Relaxed structures from a DFT study of Ta(CO)2 adsorbed on Al-terminated Al3Ta(110)

They can include metastable forms and reference structures, such as a clean host or a free molecule. Learned potentials proposed many of the starting structures, and made any amorphous part.

A slab (Al66C2O2Ta19), relaxed in rev-vdW-DF2 with the first 48 atoms held:
89
Lattice="10.8783 0 0 -2.7196 12.8247 0 0 0 25" pbc="T T F"
Al 1.36 2.138 6
Al 4.079 2.138 6
Al 6.799 2.138 6
Al 9.518 2.138 6
Al -1.36 6.412 6
Al 1.36 6.412 6
Al 4.079 6.412 6
Al 6.799 6.412 6
Al -1.36 10.687 6
Al 1.36 10.687 6
Al 4.079 10.687 6
Al 6.799 10.687 6
Al 0 0 7.36
Ta 2.72 0 7.36
Al 5.439 0 7.36
Ta 8.159 0 7.36
Ta 0 4.275 7.36
Al 2.72 4.275 7.36
Ta 5.439 4.275 7.36
Al 8.159 4.275 7.36
Al 0 8.55 7.36
Ta 2.72 8.55 7.36
Al 5.439 8.55 7.36
Ta 8.159 8.55 7.36
Al 1.36 2.138 8.72
Al 4.079 2.138 8.72
Al 6.799 2.138 8.72
Al 9.518 2.138 8.72
Al -1.36 6.412 8.72
Al 1.36 6.412 8.72
Al 4.079 6.412 8.72
Al 6.799 6.412 8.72
Al -1.36 10.687 8.72
Al 1.36 10.687 8.72
Al 4.079 10.687 8.72
Al 6.799 10.687 8.72
Ta 0 0 10.079
Al 2.72 0 10.079
Ta 5.439 0 10.079
Al 8.159 0 10.079
Al 0 4.275 10.079
Ta 2.72 4.275 10.079
Al 5.439 4.275 10.079
Ta 8.159 4.275 10.079
Ta 0 8.55 10.079
Al 2.72 8.55 10.079
Ta 5.439 8.55 10.079
Al 8.159 8.55 10.079
Al 4.083 2.144 11.438
Al 6.8 2.143 11.41
Al 9.521 2.127 11.409
Al 1.359 6.402 11.412
Al 4.074 6.414 11.415
Al 6.785 6.414 11.412
Al 9.512 6.413 11.412
Al -1.357 10.684 11.423
Al 1.357 10.682 11.447
Al 4.083 10.688 11.414
Al 1.364 2.138 11.453
Al 6.805 10.702 11.459
Ta 0.023 12.814 12.676
Ta 8.145 0.002 12.778
Ta -0.027 4.268 12.792
Ta 5.422 4.274 12.794
Ta 2.708 8.545 12.798
Ta 8.136 8.567 12.784
Al 0.008 8.52 12.942
Al 2.71 12.821 12.945
Al 2.707 4.249 12.985
Al 8.133 4.28 13.002
Al 5.419 8.574 13.034
Al -2.709 12.816 13.031
Al 4.014 2.083 14.141
Al 6.75 2.129 14.051
Al 9.457 2.129 14.059
Al 1.329 6.399 14.059
Al 4.056 6.413 14.052
Al 6.781 6.422 14.052
Al 9.485 6.422 14.058
Al 4.015 10.709 14.058
Al 1.292 2.264 14.243
Al -1.389 10.43 14.175
Al 1.299 10.753 14.156
Al 6.703 10.707 14.253
Ta -0.65 12.655 15.296
C -2.339 11.759 15.794
O 7.377 11.28 15.956
C 0.599 11.989 16.858
O 1.269 11.631 17.737

A slab (Al66C2O2Ta19), relaxed in rev-vdW-DF2 with the first 48 atoms held:
89
Lattice="10.8783 0 0 -2.7196 12.8247 0 0 0 25" pbc="T T F"
Al 1.36 2.138 6
Al 4.079 2.138 6
Al 6.799 2.138 6
Al 9.518 2.138 6
Al -1.36 6.412 6
Al 1.36 6.412 6
Al 4.079 6.412 6
Al 6.799 6.412 6
Al -1.36 10.687 6
Al 1.36 10.687 6
Al 4.079 10.687 6
Al 6.799 10.687 6
Al 0 0 7.36
Ta 2.72 0 7.36
Al 5.439 0 7.36
Ta 8.159 0 7.36
Ta 0 4.275 7.36
Al 2.72 4.275 7.36
Ta 5.439 4.275 7.36
Al 8.159 4.275 7.36
Al 0 8.55 7.36
Ta 2.72 8.55 7.36
Al 5.439 8.55 7.36
Ta 8.159 8.55 7.36
Al 1.36 2.138 8.72
Al 4.079 2.138 8.72
Al 6.799 2.138 8.72
Al 9.518 2.138 8.72
Al -1.36 6.412 8.72
Al 1.36 6.412 8.72
Al 4.079 6.412 8.72
Al 6.799 6.412 8.72
Al -1.36 10.687 8.72
Al 1.36 10.687 8.72
Al 4.079 10.687 8.72
Al 6.799 10.687 8.72
Ta 0 0 10.079
Al 2.72 0 10.079
Ta 5.439 0 10.079
Al 8.159 0 10.079
Al 0 4.275 10.079
Ta 2.72 4.275 10.079
Al 5.439 4.275 10.079
Ta 8.159 4.275 10.079
Ta 0 8.55 10.079
Al 2.72 8.55 10.079
Ta 5.439 8.55 10.079
Al 8.159 8.55 10.079
Al 1.36 2.133 11.405
Al 9.518 2.133 11.407
Al -1.36 6.416 11.405
Al 1.36 6.417 11.407
Al -1.36 10.687 11.416
Al 1.36 10.693 11.413
Al 4.079 10.687 11.412
Al 6.799 10.681 11.413
Al 4.079 2.133 11.453
Al 6.799 2.131 11.455
Al 4.079 6.418 11.455
Al 6.799 6.417 11.453
Ta 5.439 4.275 12.64
Ta 2.714 0.017 12.796
Ta 8.164 0.003 12.801
Ta 0 4.275 12.793
Ta 2.714 8.547 12.801
Ta 8.165 8.533 12.796
Al 5.439 0.017 12.982
Al 2.743 4.279 13.012
Al 8.136 4.271 13.012
Al 5.44 8.533 12.982
Al -0.001 8.563 12.991
Al 8.16 12.811 12.991
Al 1.349 2.129 14.049
Al -1.349 6.421 14.049
Al 9.527 2.125 14.052
Al 1.351 6.424 14.052
Al -1.36 10.687 14.058
Al 1.356 10.69 14.059
Al 4.079 10.687 14.058
Al 6.803 10.684 14.059
Al 4.084 2.088 14.244
Al 6.794 6.463 14.244
Al 6.797 2.083 14.253
Al 4.081 6.467 14.252
Ta 5.439 4.275 15.248
C 3.712 4.255 16.441
C 7.166 4.296 16.442
O 2.77 4.242 17.126
O 8.107 4.309 17.128

A slab (Al66C2O2Ta19), relaxed in rev-vdW-DF2 with the first 48 atoms held:
89
Lattice="10.8783 0 0 -2.7196 12.8247 0 0 0 25" pbc="T T F"
Al 1.36 2.138 6
Al 4.079 2.138 6
Al 6.799 2.138 6
Al 9.518 2.138 6
Al -1.36 6.412 6
Al 1.36 6.412 6
Al 4.079 6.412 6
Al 6.799 6.412 6
Al -1.36 10.687 6
Al 1.36 10.687 6
Al 4.079 10.687 6
Al 6.799 10.687 6
Al 0 0 7.36
Ta 2.72 0 7.36
Al 5.439 0 7.36
Ta 8.159 0 7.36
Ta 0 4.275 7.36
Al 2.72 4.275 7.36
Ta 5.439 4.275 7.36
Al 8.159 4.275 7.36
Al 0 8.55 7.36
Ta 2.72 8.55 7.36
Al 5.439 8.55 7.36
Ta 8.159 8.55 7.36
Al 1.36 2.138 8.72
Al 4.079 2.138 8.72
Al 6.799 2.138 8.72
Al 9.518 2.138 8.72
Al -1.36 6.412 8.72
Al 1.36 6.412 8.72
Al 4.079 6.412 8.72
Al 6.799 6.412 8.72
Al -1.36 10.687 8.72
Al 1.36 10.687 8.72
Al 4.079 10.687 8.72
Al 6.799 10.687 8.72
Ta 0 0 10.079
Al 2.72 0 10.079
Ta 5.439 0 10.079
Al 8.159 0 10.079
Al 0 4.275 10.079
Ta 2.72 4.275 10.079
Al 5.439 4.275 10.079
Ta 8.159 4.275 10.079
Ta 0 8.55 10.079
Al 2.72 8.55 10.079
Ta 5.439 8.55 10.079
Al 8.159 8.55 10.079
Al 1.356 2.145 11.439
Al 6.798 2.127 11.408
Al 9.517 2.142 11.412
Al -1.356 6.407 11.412
Al 1.364 6.412 11.411
Al 4.091 6.409 11.411
Al 6.807 6.415 11.415
Al -1.356 10.682 11.445
Al 1.357 10.683 11.423
Al 6.796 10.688 11.413
Al 4.076 2.139 11.452
Al 4.073 10.702 11.461
Ta -0.023 12.815 12.677
Ta 8.173 0.003 12.777
Ta 0.017 4.277 12.796
Ta 5.469 4.264 12.789
Ta 2.742 8.56 12.785
Ta 8.172 8.552 12.798
Al 0.01 0 12.944
Al -0.006 8.523 12.937
Al 2.734 4.253 12.99
Al 8.184 4.277 12.993
Al 5.46 8.57 13.039
Al 2.71 12.811 13.029
Al 1.426 2.085 14.144
Al 6.859 2.127 14.06
Al 9.57 2.13 14.055
Al -1.334 6.407 14.062
Al 1.4 6.418 14.057
Al 4.105 6.412 14.052
Al 6.817 6.414 14.053
Al 6.86 10.711 14.056
Al 4.146 2.261 14.238
Al 1.393 10.424 14.181
Al -1.298 10.755 14.151
Al 4.178 10.705 14.254
Ta 0.652 12.653 15.296
C 2.341 11.759 15.795
O 3.505 11.282 15.955
C -0.596 11.993 16.862
O -1.265 11.639 17.743

A slab (Al66C2O2Ta19), relaxed in rev-vdW-DF2 with the first 48 atoms held:
89
Lattice="10.8783 0 0 -2.7196 12.8247 0 0 0 25" pbc="T T F"
Al 1.36 2.138 6
Al 4.079 2.138 6
Al 6.799 2.138 6
Al 9.518 2.138 6
Al -1.36 6.412 6
Al 1.36 6.412 6
Al 4.079 6.412 6
Al 6.799 6.412 6
Al -1.36 10.687 6
Al 1.36 10.687 6
Al 4.079 10.687 6
Al 6.799 10.687 6
Al 0 0 7.36
Ta 2.72 0 7.36
Al 5.439 0 7.36
Ta 8.159 0 7.36
Ta 0 4.275 7.36
Al 2.72 4.275 7.36
Ta 5.439 4.275 7.36
Al 8.159 4.275 7.36
Al 0 8.55 7.36
Ta 2.72 8.55 7.36
Al 5.439 8.55 7.36
Ta 8.159 8.55 7.36
Al 1.36 2.138 8.72
Al 4.079 2.138 8.72
Al 6.799 2.138 8.72
Al 9.518 2.138 8.72
Al -1.36 6.412 8.72
Al 1.36 6.412 8.72
Al 4.079 6.412 8.72
Al 6.799 6.412 8.72
Al -1.36 10.687 8.72
Al 1.36 10.687 8.72
Al 4.079 10.687 8.72
Al 6.799 10.687 8.72
Ta 0 0 10.079
Al 2.72 0 10.079
Ta 5.439 0 10.079
Al 8.159 0 10.079
Al 0 4.275 10.079
Ta 2.72 4.275 10.079
Al 5.439 4.275 10.079
Ta 8.159 4.275 10.079
Ta 0 8.55 10.079
Al 2.72 8.55 10.079
Ta 5.439 8.55 10.079
Al 8.159 8.55 10.079
Al 1.363 2.13 11.404
Al 4.08 2.145 11.43
Al 6.801 2.138 11.411
Al 9.519 2.121 11.448
Al 1.357 6.406 11.412
Al 4.079 6.42 11.412
Al 6.789 6.416 11.414
Al 9.508 6.409 11.415
Al -1.357 10.694 11.404
Al 1.361 10.68 11.431
Al 4.081 10.688 11.413
Al 6.798 10.704 11.445
Ta 2.733 -0.001 12.727
Ta 8.133 -0.001 12.772
Ta -0.016 4.251 12.783
Ta 5.429 4.285 12.791
Ta 2.71 8.541 12.791
Ta 8.141 8.573 12.782
Al 5.426 0 12.949
Al 10.849 0.001 13.007
Al 2.727 4.305 12.954
Al 8.144 4.263 13.036
Al 0.007 8.514 12.959
Al 5.424 8.569 13.027
Al 6.745 2.112 14.046
Al 4.023 10.713 14.049
Al 4.056 2.11 14.103
Al 1.349 2.299 14.069
Al 1.327 6.395 14.061
Al 4.065 6.419 14.057
Al 6.796 6.424 14.052
Al 9.496 6.414 14.058
Al -1.369 10.526 14.066
Al 1.334 10.713 14.105
Al 9.42 2.132 14.215
Al 6.703 10.695 14.216
Ta 1.764 0 15.385
C 0.272 1.192 15.869
C -2.447 11.632 15.868
O 10.029 1.722 16.026
O 7.31 11.103 16.027

A slab (Al66C2O2Ta19), relaxed in rev-vdW-DF2 with the first 48 atoms held:
89
Lattice="10.8783 0 0 -2.7196 12.8247 0 0 0 25" pbc="T T F"
Al 1.36 2.138 6
Al 4.079 2.138 6
Al 6.799 2.138 6
Al 9.518 2.138 6
Al -1.36 6.412 6
Al 1.36 6.412 6
Al 4.079 6.412 6
Al 6.799 6.412 6
Al -1.36 10.687 6
Al 1.36 10.687 6
Al 4.079 10.687 6
Al 6.799 10.687 6
Al 0 0 7.36
Ta 2.72 0 7.36
Al 5.439 0 7.36
Ta 8.159 0 7.36
Ta 0 4.275 7.36
Al 2.72 4.275 7.36
Ta 5.439 4.275 7.36
Al 8.159 4.275 7.36
Al 0 8.55 7.36
Ta 2.72 8.55 7.36
Al 5.439 8.55 7.36
Ta 8.159 8.55 7.36
Al 1.36 2.138 8.72
Al 4.079 2.138 8.72
Al 6.799 2.138 8.72
Al 9.518 2.138 8.72
Al -1.36 6.412 8.72
Al 1.36 6.412 8.72
Al 4.079 6.412 8.72
Al 6.799 6.412 8.72
Al -1.36 10.687 8.72
Al 1.36 10.687 8.72
Al 4.079 10.687 8.72
Al 6.799 10.687 8.72
Ta 0 0 10.079
Al 2.72 0 10.079
Ta 5.439 0 10.079
Al 8.159 0 10.079
Al 0 4.275 10.079
Ta 2.72 4.275 10.079
Al 5.439 4.275 10.079
Ta 8.159 4.275 10.079
Ta 0 8.55 10.079
Al 2.72 8.55 10.079
Ta 5.439 8.55 10.079
Al 8.159 8.55 10.079
Al 6.799 2.142 11.405
Al 9.519 2.142 11.407
Al -1.36 6.418 11.413
Al 1.36 6.412 11.412
Al 4.079 6.407 11.413
Al 6.799 6.412 11.416
Al 4.079 10.683 11.407
Al 6.799 10.683 11.405
Al 1.36 2.143 11.454
Al 4.08 2.142 11.453
Al -1.36 10.683 11.454
Al 1.36 10.681 11.455
Ta 2.72 0 12.641
Ta 8.159 0 12.793
Ta -0.005 4.272 12.801
Ta 5.445 4.258 12.796
Ta 2.725 8.553 12.801
Ta 8.153 8.566 12.796
Al 0.023 0.004 13.012
Al 2.72 4.258 12.982
Al 8.158 4.288 12.991
Al 5.44 8.537 12.991
Al -0.001 8.567 12.983
Al 2.697 12.821 13.012
Al 6.809 2.146 14.049
Al 6.789 10.679 14.049
Al 9.51 2.15 14.052
Al 1.36 6.412 14.058
Al 4.083 6.41 14.059
Al 6.799 6.412 14.058
Al 9.514 6.415 14.059
Al 4.088 10.675 14.052
Al 4.075 2.188 14.245
Al -1.356 10.638 14.245
Al 1.362 2.192 14.252
Al 1.358 10.633 14.252
Ta 2.72 0.001 15.248
C 4.446 0.012 16.443
C -1.724 12.821 16.445
O 5.387 0.017 17.13
O -2.665 12.819 17.132
